Relaxed structures from a DFT study of Tl on C's site at the intrinsic stacking fault on (111) in C (Fd-3m)

They can include metastable forms, forms that only their symmetry keeps from distorting, and reference structures, such as a clean host or a free molecule. Many lattices were held, and may come from another functional. Learned potentials proposed many of the starting structures, and made any amorphous part.

A periodic cell with the fault and a point defect at one site (263 C and 1 Tl atoms, charge -1), relaxed in r2SCAN:
264
Lattice="7.5537 -4.3611 0 0 8.7223 0 0 0 22.6721" pbc="T T T"
C 6.294 -2.18 1.496
C 0.003 0.001 1.492
C 2.518 0 1.499
C 5.034 0.001 1.492
C 7.553 0.001 1.496
C 1.259 2.18 1.499
C 3.777 2.18 1.499
C 6.296 2.181 1.496
C 2.518 4.358 1.492
C 5.038 4.362 1.496
C 1.259 6.54 1.496
C 3.777 6.54 1.496
C 5.036 -2.907 2.01
C 1.259 -0.727 2.008
C 3.777 -0.727 2.008
C 6.288 -0.723 2.002
C 0 1.454 2.008
C 2.518 1.454 2.015
C 5.036 1.454 2.008
C 1.259 3.634 2.008
C 3.777 3.634 2.008
C 6.302 3.638 2.003
C 0 5.815 2.01
C 2.518 5.807 2.002
C 5.036 -2.907 3.548
C 7.551 -2.904 3.544
C 3.776 -0.731 3.544
C 6.284 -0.721 3.533
C 5.039 1.457 3.543
C 1.255 3.635 3.544
C 3.782 3.635 3.544
C 6.306 3.64 3.533
C 0 5.815 3.548
C 2.518 5.802 3.533
C 1.261 7.991 3.543
C 2.518 1.454 3.556
C 7.532 -1.441 4.035
C 5.058 2.92 4.035
C 2.518 7.243 4.035
C 6.298 -3.631 4.058
C 5.032 -1.453 4.058
C 1.257 0.725 4.065
C 3.779 0.726 4.065
C 6.292 0.73 4.058
C 2.518 2.91 4.065
C 1.258 5.084 4.058
C 3.779 5.084 4.058
C 0.005 7.269 4.058
C 6.296 -3.627 5.602
C 5.03 -1.456 5.602
C 7.521 -1.435 5.551
C 1.25 0.721 5.605
C 3.787 0.721 5.605
C 6.294 0.734 5.602
C 2.518 2.918 5.605
C 5.069 2.926 5.551
C 1.254 5.084 5.602
C 3.783 5.083 5.602
C 2.518 7.23 5.551
C 0.007 7.266 5.602
C 6.279 -2.174 6.112
C 2.518 -0.077 6.077
C 5.037 -0.001 6.122
C 7.54 0.011 6.112
C 1.193 2.219 6.077
C 3.843 2.219 6.077
C 6.311 2.187 6.112
C 2.518 4.362 6.122
C 5.05 4.372 6.112
C 7.553 4.36 6.122
C 1.257 6.524 6.112
C 3.78 6.524 6.112
C 2.518 -0.361 7.541
C 0.947 2.36 7.541
C 4.089 2.36 7.541
C 6.238 -2.172 7.68
C 0.003 0.001 7.669
C 5.033 0.001 7.669
C 7.518 0.045 7.679
C 6.353 2.188 7.68
C 2.518 4.358 7.669
C 5.072 4.406 7.679
C 1.238 6.488 7.68
C 3.799 6.488 7.68
C 5.036 -2.908 8.189
C 7.478 -2.875 8.171
C 3.787 -0.809 8.171
C 6.276 -0.716 8.192
Tl 2.518 1.453 8.185
C 5.112 1.486 8.171
C 6.314 3.644 8.192
C 1.193 3.684 8.171
C 3.843 3.684 8.172
C 0 5.815 8.189
C 2.518 5.794 8.193
C 1.249 7.913 8.172
C 5.036 -2.908 9.745
C 6.285 -0.721 9.746
C 6.305 3.64 9.746
C 0.001 5.814 9.745
C 2.518 5.803 9.746
C 7.549 -2.897 9.754
C 3.771 -0.737 9.753
C 5.041 1.464 9.753
C 1.248 3.633 9.753
C 3.789 3.633 9.754
C 1.266 7.986 9.754
C 2.518 1.454 10.102
C 6.297 -3.63 10.268
C 5.031 -1.455 10.268
C 7.546 -1.45 10.271
C 6.294 0.732 10.268
C 5.044 2.911 10.271
C 1.256 5.084 10.268
C 3.781 5.084 10.268
C 0.006 7.267 10.268
C 2.518 7.26 10.271
C 1.248 0.72 10.354
C 3.789 0.72 10.354
C 2.518 2.921 10.354
C 2.518 -1.453 11.844
C 5.038 -1.457 11.84
C 6.299 0.726 11.84
C 0.001 2.906 11.844
C 5.035 2.906 11.844
C 7.551 2.904 11.84
C 1.257 5.091 11.84
C 3.779 5.091 11.84
C 6.291 5.087 11.84
C 1.227 0.708 11.895
C 3.81 0.708 11.895
C 2.518 2.945 11.895
C 5.036 -2.908 12.36
C 7.542 -2.91 12.382
C 3.784 -0.737 12.382
C 6.297 -0.728 12.361
C 2.518 1.453 12.401
C 5.048 1.452 12.382
C 1.255 3.645 12.382
C 3.781 3.645 12.382
C 6.293 3.633 12.361
C 0 5.814 12.36
C 2.518 5.817 12.361
C 1.252 7.986 12.382
C 5.036 -2.908 13.925
C 7.547 -2.905 13.936
C 3.778 -0.735 13.936
C 6.293 -0.726 13.926
C 2.518 1.453 13.943
C 5.043 1.456 13.936
C 1.253 3.638 13.936
C 3.783 3.638 13.936
C 6.297 3.635 13.926
C 0 5.814 13.925
C 2.518 5.813 13.926
C 1.258 7.988 13.936
C 5.037 -1.456 14.446
C 7.55 -1.452 14.449
C 6.297 0.727 14.446
C 5.04 2.909 14.449
C 1.258 5.089 14.446
C 3.778 5.089 14.446
C 6.293 5.088 14.446
C -0.001 7.266 14.446
C 2.518 7.264 14.449
C 1.257 0.725 14.452
C 3.78 0.725 14.452
C 2.518 2.91 14.452
C 5.037 -1.455 15.981
C 7.552 -1.453 15.982
C 1.258 0.726 15.983
C 3.779 0.725 15.983
C 6.296 0.726 15.981
C 2.518 2.909 15.983
C 5.038 2.908 15.982
C 7.553 2.906 15.981
C 1.259 5.089 15.981
C 3.777 5.089 15.981
C 6.293 5.087 15.981
C 2.518 7.266 15.983
C 3.778 -2.181 16.494
C 6.295 -2.181 16.494
C 2.518 -0.001 16.494
C 5.037 -0.001 16.494
C 1.258 2.181 16.494
C 3.778 2.181 16.494
C 6.295 2.18 16.494
C 0 4.361 16.494
C 2.518 4.362 16.494
C 5.036 4.361 16.494
C 7.553 4.36 16.494
C 1.259 6.541 16.494
C 3.777 -2.181 18.029
C 6.295 -2.181 18.029
C 2.518 -0.001 18.028
C 5.037 -0.001 18.029
C 1.259 2.18 18.028
C 3.777 2.18 18.028
C 6.295 2.18 18.029
C 0 4.361 18.029
C 2.518 4.361 18.029
C 5.036 4.361 18.029
C 1.259 6.541 18.029
C 0 8.722 18.028
C 5.036 -2.908 18.541
C 1.259 -0.727 18.54
C 3.777 -0.727 18.54
C 6.295 -0.727 18.54
C 0 1.453 18.54
C 2.518 1.453 18.539
C 5.036 1.453 18.54
C 1.259 3.634 18.54
C 3.777 3.634 18.54
C 6.295 3.634 18.54
C 0 5.815 18.541
C 2.518 5.815 18.541
C 5.036 -2.908 20.075
C 1.259 -0.727 20.075
C 3.777 -0.727 20.075
C 6.295 -0.727 20.075
C 0 1.454 20.075
C 2.518 1.453 20.074
C 5.036 1.454 20.075
C 1.259 3.634 20.075
C 3.777 3.634 20.075
C 6.295 3.634 20.075
C 0 5.815 20.075
C 2.518 5.815 20.075
C 6.295 -3.634 20.586
C 2.518 -1.454 20.587
C 5.036 -1.454 20.586
C 1.26 0.727 20.586
C 3.777 0.727 20.586
C 6.295 0.727 20.586
C 0 2.907 20.587
C 2.518 2.907 20.586
C 5.036 2.907 20.587
C 1.259 5.088 20.587
C 3.777 5.088 20.586
C 0 7.268 20.586
C 6.295 -3.634 22.121
C 2.518 -1.454 22.122
C 5.036 -1.454 22.121
C 1.26 0.727 22.121
C 3.776 0.727 22.121
C 6.295 0.727 22.121
C 0 2.907 22.122
C 2.518 2.906 22.121
C 5.036 2.907 22.122
C 1.259 5.087 22.121
C 3.777 5.087 22.121
C 0.001 7.269 22.121
C 3.777 -2.181 22.633
C 6.295 -2.181 22.633
C 0.002 0.001 22.631
C 2.518 0 22.634
C 5.035 0.001 22.631
C 1.26 2.18 22.634
C 3.777 2.18 22.634
C 6.295 2.18 22.633
C 0 4.361 22.633
C 2.518 4.359 22.631
C 5.036 4.361 22.633
C 1.259 6.541 22.633

A periodic cell with the fault and a point defect at one site (263 C and 1 Tl atoms, charge -1), relaxed in r2SCAN:
264
Lattice="7.5537 -4.3611 0 0 8.7223 0 0 0 22.6721" pbc="T T T"
C 2.518 -0.355 1.376
C 0.952 2.357 1.376
C 4.085 2.357 1.376
C 6.238 -2.173 1.511
C 0.003 0.001 1.5
C 5.034 0.001 1.5
C 7.519 0.045 1.511
C 6.352 2.188 1.511
C 2.518 4.358 1.5
C 5.072 4.406 1.511
C 1.238 6.488 1.511
C 3.799 6.488 1.511
C 5.036 -2.908 2.021
C 7.478 -2.876 2.003
C 3.788 -0.809 2.003
C 6.277 -0.717 2.023
Tl 2.518 1.453 2.042
C 5.112 1.485 2.003
C 6.313 3.644 2.023
C 1.194 3.684 2.003
C 3.843 3.684 2.003
C 0 5.814 2.021
C 2.518 5.793 2.023
C 1.249 7.913 2.003
C 5.036 -2.908 3.58
C 7.548 -2.899 3.585
C 3.772 -0.737 3.585
C 6.286 -0.722 3.578
C 5.042 1.462 3.585
C 1.248 3.635 3.585
C 3.788 3.635 3.585
C 6.304 3.639 3.578
C 0 5.815 3.58
C 2.518 5.804 3.578
C 1.264 7.985 3.585
C 2.518 1.454 3.97
C 6.296 -3.632 4.098
C 5.033 -1.454 4.098
C 7.547 -1.45 4.097
C 6.294 0.729 4.098
C 5.043 2.911 4.097
C 1.257 5.085 4.098
C 3.779 5.085 4.098
C 0.003 7.268 4.098
C 2.518 7.26 4.097
C 1.242 0.716 4.185
C 3.794 0.716 4.185
C 2.518 2.927 4.185
C 5.039 -1.456 5.649
C 7.55 -1.452 5.647
C 6.298 0.725 5.649
C 5.04 2.909 5.647
C 7.551 2.905 5.649
C 1.259 5.091 5.649
C 3.777 5.091 5.649
C 6.292 5.086 5.649
C 2.518 7.264 5.647
C 1.223 0.705 5.698
C 3.814 0.705 5.698
C 2.518 2.95 5.698
C 3.779 -2.181 6.16
C 6.294 -2.182 6.16
C 2.518 -0.011 6.179
C 5.053 -0.01 6.191
C 1.251 2.185 6.179
C 3.786 2.185 6.179
C 6.296 2.178 6.16
C 0.001 4.362 6.16
C 2.518 4.381 6.191
C 5.035 4.362 6.16
C 7.537 4.351 6.191
C 1.258 6.542 6.16
C 3.778 -2.18 7.703
C 6.295 -2.182 7.703
C 2.518 -0.005 7.71
C 5.048 -0.007 7.717
C 1.255 2.183 7.709
C 3.782 2.183 7.709
C 6.295 2.179 7.703
C 0.001 4.361 7.703
C 2.518 4.374 7.717
C 5.035 4.361 7.703
C 7.543 4.354 7.717
C 1.259 6.542 7.703
C 5.036 -2.908 8.215
C 7.551 -2.909 8.221
C 3.78 -0.729 8.221
C 6.3 -0.73 8.224
C 2.518 1.453 8.216
C 5.04 1.452 8.221
C 1.259 3.638 8.221
C 3.778 3.638 8.221
C 6.29 3.631 8.223
C 0 5.814 8.215
C 2.518 5.82 8.224
C 1.256 7.993 8.221
C 5.036 -2.908 9.752
C 7.553 -2.908 9.754
C 3.778 -0.728 9.754
C 6.299 -0.729 9.756
C 2.518 1.453 9.752
C 5.038 1.453 9.754
C 1.259 3.635 9.754
C 3.778 3.635 9.754
C 6.292 3.632 9.756
C 0 5.815 9.752
C 2.518 5.819 9.756
C 1.258 7.994 9.754
C 2.518 -1.453 10.272
C 5.037 -1.455 10.27
C 1.259 0.726 10.269
C 3.778 0.726 10.269
C 6.296 0.726 10.27
C 0.001 2.907 10.272
C 2.518 2.908 10.269
C 5.035 2.907 10.272
C 7.553 2.906 10.27
C 1.259 5.089 10.27
C 3.777 5.089 10.27
C 6.294 5.087 10.27
C 6.294 -3.635 11.827
C 2.518 -1.453 11.828
C 5.037 -1.454 11.827
C 1.259 0.727 11.827
C 3.777 0.726 11.827
C 6.296 0.726 11.827
C 0.001 2.907 11.828
C 2.518 2.907 11.827
C 5.035 2.907 11.828
C 1.259 5.088 11.827
C 3.777 5.088 11.827
C 0 7.268 11.827
C 5.036 -2.908 12.348
C 1.259 -0.727 12.348
C 3.777 -0.727 12.348
C 6.295 -0.727 12.348
C 0 1.453 12.348
C 2.518 1.453 12.347
C 5.036 1.453 12.348
C 1.259 3.634 12.348
C 3.777 3.634 12.348
C 6.295 3.634 12.348
C 0 5.815 12.348
C 2.518 5.815 12.348
C 5.036 -2.908 13.904
C 1.259 -0.727 13.905
C 3.777 -0.727 13.905
C 6.295 -0.727 13.905
C 0 1.453 13.905
C 2.518 1.453 13.903
C 5.036 1.453 13.905
C 1.259 3.634 13.905
C 3.777 3.634 13.905
C 6.295 3.634 13.905
C 0 5.814 13.904
C 2.518 5.815 13.905
C 6.295 -3.635 14.421
C 2.518 -1.454 14.421
C 5.036 -1.454 14.421
C 1.26 0.727 14.421
C 3.777 0.727 14.421
C 6.295 0.726 14.421
C 0 2.907 14.421
C 2.518 2.906 14.421
C 5.036 2.907 14.421
C 1.259 5.088 14.421
C 3.777 5.088 14.421
C 0 7.268 14.421
C 6.295 -3.634 15.954
C 2.518 -1.454 15.955
C 5.035 -1.454 15.954
C 1.26 0.727 15.954
C 3.776 0.727 15.954
C 6.295 0.727 15.954
C 0 2.907 15.955
C 2.518 2.906 15.954
C 5.036 2.907 15.955
C 1.259 5.087 15.954
C 3.777 5.087 15.954
C 0 7.268 15.954
C 3.777 -2.181 16.467
C 6.294 -2.181 16.466
C 0.002 0 16.464
C 2.518 0 16.468
C 5.034 0 16.464
C 1.259 2.18 16.468
C 3.776 2.18 16.468
C 6.295 2.18 16.466
C 0 4.361 16.466
C 2.518 4.359 16.464
C 5.036 4.361 16.466
C 1.259 6.541 16.466
C 6.294 -2.18 18.001
C 0.003 0.001 17.997
C 2.518 -0.001 18.004
C 5.034 0.001 17.997
C 7.552 0 18.001
C 1.259 2.18 18.004
C 3.777 2.18 18.004
C 6.296 2.181 18.001
C 2.518 4.358 17.997
C 5.037 4.361 18.001
C 1.259 6.539 18.001
C 3.777 6.539 18.001
C 5.036 -2.908 18.514
C 1.259 -0.728 18.513
C 3.777 -0.728 18.513
C 6.288 -0.724 18.507
C 0 1.453 18.513
C 2.518 1.453 18.519
C 5.036 1.453 18.513
C 1.259 3.634 18.513
C 3.777 3.634 18.513
C 6.301 3.637 18.507
C 0 5.814 18.514
C 2.518 5.807 18.507
C 7.551 -2.905 20.048
C 3.776 -0.732 20.048
C 6.285 -0.722 20.037
C 5.039 1.456 20.048
C 1.255 3.635 20.048
C 3.781 3.635 20.048
C 6.305 3.64 20.037
C 2.518 5.802 20.037
C 1.26 7.991 20.048
C 5.036 -2.908 20.052
C 2.518 1.453 20.061
C 0 5.814 20.052
C 7.533 -1.442 20.54
C 5.057 2.919 20.54
C 2.518 7.243 20.54
C 6.298 -3.632 20.562
C 5.032 -1.454 20.563
C 1.257 0.725 20.57
C 3.779 0.725 20.57
C 6.292 0.729 20.562
C 2.518 2.909 20.57
C 1.258 5.083 20.562
C 3.778 5.083 20.563
C 0.004 7.269 20.562
C 6.296 -3.628 22.106
C 5.03 -1.457 22.106
C 7.522 -1.436 22.057
C 1.25 0.721 22.11
C 3.786 0.721 22.11
C 6.294 0.733 22.106
C 2.518 2.917 22.11
C 5.068 2.926 22.057
C 1.254 5.084 22.106
C 3.782 5.083 22.106
C 2.518 7.231 22.057
C 0.006 7.266 22.106
C 6.279 -2.175 22.617
C 2.518 -0.075 22.583
C 5.037 -0.001 22.625
C 7.541 0.01 22.616
C 1.195 2.217 22.583
C 3.841 2.217 22.583
C 6.311 2.186 22.616
C 2.518 4.362 22.625
C 5.049 4.371 22.617
C 7.553 4.36 22.625
C 1.256 6.524 22.617
C 3.78 6.524 22.616

A periodic cell with the fault and a point defect at one site (263 C and 1 Tl atoms, charge -1), relaxed in r2SCAN:
264
Lattice="7.5537 -4.3611 0 0 8.7223 0 0 0 22.6721" pbc="T T T"
C 3.768 -2.175 1.521
C 6.284 -2.18 1.529
C 2.524 0.009 1.529
C 5.036 0 1.524
C 1.27 2.181 1.529
C 3.787 2.186 1.521
C 6.3 2.17 1.529
C 0 4.35 1.521
C 2.518 4.361 1.524
C 5.03 4.37 1.529
C 1.255 6.531 1.529
C 0 -0.001 1.914
C 5.029 -2.904 2.041
C 3.776 -0.724 2.041
C 6.293 -0.73 2.042
C 2.525 1.458 2.041
C 5.04 1.453 2.041
C 1.261 3.631 2.042
C 3.779 3.637 2.042
C 0 5.806 2.041
C 2.515 5.814 2.041
C 1.277 -0.737 2.129
C 0 1.473 2.129
C 6.277 3.624 2.129
C 5.032 -2.906 3.591
C 1.296 -0.748 3.642
C 3.78 -0.728 3.593
C 6.295 -0.724 3.593
C 0 1.496 3.642
C 2.522 1.456 3.591
C 5.034 1.452 3.593
C 1.259 3.637 3.593
C 3.775 3.633 3.593
C 6.258 3.613 3.642
C 0 5.81 3.591
C 2.521 5.813 3.593
C 6.286 -3.629 4.123
C 2.536 -1.464 4.135
C 5.037 -1.453 4.104
C 1.268 0.732 4.123
C 3.778 0.725 4.104
C 6.294 0.727 4.104
C 0 2.927 4.135
C 2.517 2.909 4.104
C 5.019 2.897 4.135
C 1.261 5.088 4.104
C 3.777 5.086 4.104
C 0 7.258 4.123
C 5.037 -1.454 5.647
C 3.777 0.726 5.647
C 6.294 0.727 5.647
C 2.517 2.908 5.647
C 1.26 5.089 5.647
C 3.778 5.087 5.647
C 6.291 -3.632 5.654
C 2.53 -1.461 5.661
C 1.264 0.729 5.654
C 0 2.921 5.661
C 5.025 2.901 5.661
C 0 7.263 5.654
C 3.782 -2.184 6.168
C 6.295 -2.177 6.165
C 0.001 0 6.161
C 2.522 -0.002 6.165
C 5.036 0 6.159
C 1.26 2.184 6.165
C 3.772 2.178 6.167
C 6.292 2.178 6.165
C 0 4.367 6.168
C 2.518 4.361 6.159
C 5.033 4.36 6.165
C 1.262 6.539 6.165
C 3.781 -2.182 7.701
C 6.295 -2.179 7.7
C 0.001 0 7.697
C 2.52 0 7.7
C 5.036 0 7.697
C 1.26 2.182 7.7
C 3.774 2.179 7.701
C 6.294 2.18 7.7
C 0.001 4.365 7.701
C 2.519 4.361 7.697
C 5.035 4.361 7.7
C 1.261 6.541 7.7
C 5.037 -2.908 8.214
C 1.26 -0.727 8.21
C 3.779 -0.727 8.212
C 6.295 -0.725 8.212
C 0.001 1.454 8.21
C 2.518 1.453 8.214
C 5.035 1.453 8.212
C 1.26 3.636 8.212
C 3.776 3.634 8.211
C 6.295 3.634 8.21
C 0.001 5.816 8.214
C 2.52 5.814 8.212
C 5.037 -2.907 9.747
C 1.26 -0.726 9.745
C 3.778 -0.727 9.746
C 6.295 -0.726 9.746
C 0.001 1.454 9.745
C 2.518 1.454 9.747
C 5.036 1.454 9.746
C 1.26 3.635 9.746
C 3.777 3.635 9.746
C 6.295 3.635 9.745
C 0.001 5.816 9.747
C 2.519 5.815 9.746
C 6.296 -3.634 10.262
C 2.519 -1.453 10.261
C 5.037 -1.453 10.262
C 1.259 0.727 10.262
C 3.777 0.727 10.262
C 6.295 0.727 10.262
C 0.001 2.908 10.261
C 2.518 2.908 10.262
C 5.036 2.908 10.261
C 1.26 5.089 10.262
C 3.778 5.088 10.262
C 0.001 7.269 10.262
C 6.296 -3.634 11.819
C 2.518 -1.453 11.819
C 5.036 -1.453 11.819
C 1.259 0.727 11.819
C 3.777 0.727 11.819
C 6.295 0.727 11.819
C 0.001 2.908 11.819
C 2.519 2.908 11.819
C 5.036 2.908 11.819
C 1.26 5.089 11.819
C 3.778 5.089 11.819
C 0.001 7.269 11.819
C 5.037 -2.907 12.34
C 1.259 -0.726 12.339
C 3.777 -0.726 12.339
C 6.295 -0.727 12.339
C 0.001 1.454 12.339
C 2.518 1.454 12.34
C 5.036 1.454 12.339
C 1.26 3.635 12.339
C 3.778 3.635 12.339
C 6.296 3.635 12.339
C 0.001 5.816 12.34
C 2.518 5.815 12.339
C 5.036 -2.907 13.897
C 1.259 -0.726 13.895
C 3.777 -0.726 13.895
C 6.295 -0.727 13.896
C 0.001 1.453 13.896
C 2.518 1.454 13.897
C 5.037 1.454 13.895
C 1.26 3.634 13.895
C 3.778 3.635 13.896
C 6.296 3.635 13.895
C 0 5.816 13.897
C 2.518 5.815 13.895
C 6.296 -3.634 14.413
C 2.517 -1.452 14.41
C 5.036 -1.453 14.412
C 1.259 0.727 14.413
C 3.778 0.727 14.412
C 6.295 0.727 14.412
C 0.001 2.906 14.41
C 2.519 2.908 14.412
C 5.038 2.909 14.41
C 1.26 5.088 14.412
C 3.777 5.089 14.412
C 0.001 7.27 14.413
C 6.296 -3.634 15.948
C 2.516 -1.452 15.941
C 5.035 -1.453 15.946
C 1.259 0.727 15.948
C 3.779 0.728 15.945
C 6.295 0.726 15.946
C 0.001 2.905 15.942
C 2.52 2.908 15.945
C 5.039 2.909 15.941
C 1.259 5.087 15.945
C 3.776 5.089 15.946
C 0.001 7.269 15.949
C 3.771 -2.176 16.452
C 6.295 -2.18 16.457
C 0.001 0 16.465
C 2.519 0 16.457
C 5.036 0 16.459
C 1.26 2.181 16.457
C 3.784 2.185 16.452
C 6.295 2.181 16.457
C 0.001 4.354 16.452
C 2.519 4.361 16.459
C 5.036 4.362 16.457
C 1.259 6.542 16.457
C 3.767 -2.174 17.982
C 6.291 -2.18 17.993
C 0.001 0 18.005
C 2.521 0.003 17.993
C 5.036 0 17.996
C 1.264 2.182 17.993
C 3.788 2.187 17.982
C 6.296 2.177 17.993
C 0.001 4.349 17.982
C 2.518 4.361 17.996
C 5.033 4.364 17.993
C 1.258 6.538 17.993
C 5.015 -2.895 18.485
C 1.262 -0.728 18.514
C 3.775 -0.723 18.507
C 6.294 -0.731 18.507
C 0.001 1.456 18.514
C 2.54 1.466 18.485
C 5.041 1.455 18.507
C 1.261 3.63 18.507
C 3.78 3.638 18.507
C 6.293 3.633 18.514
C 0.001 5.791 18.485
C 2.514 5.816 18.507
C 5.004 -2.889 20.001
C 3.777 -0.72 20.05
C 6.29 -0.731 20.05
C 2.55 1.472 20.001
C 5.042 1.451 20.05
C 1.265 3.63 20.05
C 3.778 3.641 20.05
C 0 5.778 20.001
C 2.512 5.812 20.05
C 1.268 -0.732 20.054
C 0 1.464 20.054
C 6.286 3.629 20.054
C 6.231 -3.597 20.527
C 1.324 0.764 20.527
C 0 7.194 20.527
C 2.52 -1.455 20.569
C 5.023 -1.443 20.561
C 3.793 0.733 20.561
C 6.293 0.71 20.56
C 0.001 2.908 20.569
C 2.532 2.918 20.561
C 5.035 2.906 20.569
C 1.262 5.071 20.56
C 3.762 5.094 20.561
C 5.988 -3.457 21.992
C 1.567 0.904 21.992
C 0.001 6.913 21.992
C 2.516 -1.453 22.116
C 5.001 -1.409 22.127
C 3.834 0.735 22.127
C 6.274 0.673 22.127
C 0.001 2.904 22.116
C 5.039 2.908 22.116
C 2.554 2.953 22.127
C 1.281 5.034 22.127
C 3.72 5.096 22.127
C 3.759 -2.17 22.639
C 6.23 -2.131 22.619
C 2.594 0.031 22.619
C 5.036 0 22.637
C 6.285 2.099 22.619
C 1.325 2.23 22.619
C 3.795 2.191 22.639
C 0 4.34 22.639
C 2.518 4.361 22.637
C 4.96 4.392 22.619
C 1.27 6.46 22.619
Tl 0 0 22.658
